Relaxed surfaces of TlBiO3 (R-3)

Miller indices refer to the conventional cell with roughly a = 5.7 Å, c = 19.5 Å. A slab's termination, or an adsorbate's site, needn't be the most stable one. Unless it was free, the lattice is the bulk crystal's, which may come from another functional.

A (0001) slab (4 Bi, 12 O and 4 Tl atoms), relaxed in r2SCAN+rVV10:
20
Lattice="5.6343 0 0 -2.8172 4.8795 0 0 0 26.2966" pbc="T T F"
Tl 0 0 7.247
O 2.113 0.004 8.628
O 4.575 1.828 8.628
O 1.764 3.048 8.628
Bi 2.817 1.626 9.804
Bi 0 3.253 9.785
O 1.066 1.854 10.971
O -1.744 3.03 10.971
O 0.679 4.875 10.971
Tl 0 0 12.365
Tl 0 3.253 13.932
O 1.744 0.223 15.326
O 4.569 1.399 15.326
O 2.138 3.257 15.326
Bi 0 0 16.512
Bi 2.817 1.626 16.493
O 3.87 0.205 17.669
O 1.059 1.425 17.669
O 3.522 3.249 17.669
Tl 0 3.253 19.05
